Relaxed structures from a DFT study of the aqueous cleavage of the Si-O bond of Si(OH)3-OH by acid hydrolysis with H3O⁺; 3 further explicit waters

They can include metastable forms and fragments. Learned potentials proposed many of the starting structures.

The reactants' complex (13 H, 8 O and 1 Si atoms, charge +1, singlet), relaxed in B3LYP-D4 in a continuum of water:
22
pbc="F F F"
O -1.459 1.044 -0.891
Si -1.804 -0.466 -0.425
O -3.329 -0.842 -0.866
O -1.581 -0.552 1.202
O -0.825 -1.613 -1.077
O 1.705 -1.974 -0.022
O 2.126 0.439 0.684
O 0.421 0.757 2.544
O 1.112 1.889 -1.262
H -0.527 1.353 -1.009
H -4.055 -0.237 -0.653
H -1.806 -1.375 1.664
H 0.824 -1.942 -0.463
H 0.188 1.687 2.696
H 2.324 -2.301 -0.693
H -0.377 0.346 2.133
H 1.806 1.015 -0.079
H 2 -0.544 0.387
H -0.888 -1.809 -2.025
H 1.466 0.603 1.466
H 1.444 1.677 -2.15
H 1.235 2.847 -1.161

The products' complex (13 H, 8 O and 1 Si atoms, charge +1, singlet), relaxed in B3LYP-D4 in a continuum of water:
22
pbc="F F F"
O -0.984 3.36 0.887
Si -0.528 1.853 0.449
O 0.278 1.294 1.744
O -1.841 0.992 0.033
O -1.906 -1.745 0.215
O 1.927 -0.884 1.446
O 0.85 -0.354 -2.399
O 0.434 1.882 -0.899
O 0.591 -2.002 -0.509
H -1.561 3.866 0.296
H 0.883 0.521 1.651
H -1.859 0.009 0.102
H -2.546 -2.169 -0.382
H 2.84 -0.648 1.208
H 1.139 -1.615 0.249
H 2.003 -1.433 2.244
H 0.671 0.509 -1.95
H 0.165 -0.447 -3.08
H 1.25 2.406 -0.869
H -2.119 -2.079 1.102
H 0.691 -1.351 -1.322
H -0.377 -1.966 -0.219

An intermediate (13 H, 8 O and 1 Si atoms, charge +1, singlet), relaxed in B3LYP-D4 in a continuum of water:
22
pbc="F F F"
O 1.207 1.549 -0.061
Si 0.624 0.014 0.007
O -0.32 -0.521 1.243
O -0.91 0.485 -1.05
O 2.093 -0.421 1.049
O -0.575 3.026 -1.671
O -2.982 -0.426 0.294
O 2.317 -2.812 1.953
O 1.104 -1.073 -1.143
H 0.724 2.214 -0.59
H -1.287 -0.555 1.11
H -0.961 1.431 -1.367
H -1.168 3.708 -1.319
H 2.963 -0.147 0.713
H 2.174 -1.378 1.401
H -0.391 3.282 -2.589
H -3.453 -1.212 -0.026
H -3.666 0.177 0.626
H 2.02 -3.471 1.304
H 1.752 -2.954 2.73
H -1.801 0.216 -0.686
H 0.536 -1.13 -1.925

An intermediate (13 H, 8 O and 1 Si atoms, charge +1, singlet), relaxed in B3LYP-D4 in a continuum of water:
22
pbc="F F F"
O 0.59 1.083 -2.035
Si 0.326 0.052 -0.517
O -0.189 -1.21 -1.455
O -0.779 1.17 -0.037
O 1.934 0.206 -0.21
O 2.465 -1.323 2.094
O -1.918 0.181 2.35
O -1.43 1.564 -3.545
O 0.059 -0.995 1.07
H 1.335 0.829 -2.606
H -0.439 -2.011 -0.972
H -1.288 1.004 0.78
H 2.314 -0.259 0.56
H 2.701 -0.938 2.953
H 0.875 -1.216 1.602
H 2.891 -2.195 2.068
H -2.789 -0.246 2.395
H -1.774 0.582 3.221
H -2.054 0.819 -3.551
H -1.948 2.32 -3.222
H -0.663 -0.689 1.69
H -0.219 1.271 -2.633

An intermediate (13 H, 8 O and 1 Si atoms, charge +1, singlet), relaxed in B3LYP-D4 in a continuum of water:
22
pbc="F F F"
O -1.985 0.723 -0.625
Si -0.375 0.351 -0.535
O 0.646 0.55 -1.822
O 0.141 -0.598 0.737
O 0.031 1.86 0.221
O 2.432 -0.012 2.13
O -0.768 -1.407 -1.47
O -2.861 -2.76 -0.634
O 2.245 2.33 1.229
H -2.588 0.067 -1
H 1.065 1.421 -1.875
H 0.113 -1.556 0.597
H -0.652 2.237 0.795
H 1.623 -0.332 1.657
H -2.851 -2.836 0.334
H 3.166 -0.546 1.787
H -0.787 -1.361 -2.439
H -1.572 -1.939 -1.176
H -3.692 -2.299 -0.835
H 2.904 2.537 0.543
H 1.296 2.181 0.756
H 2.467 1.388 1.625
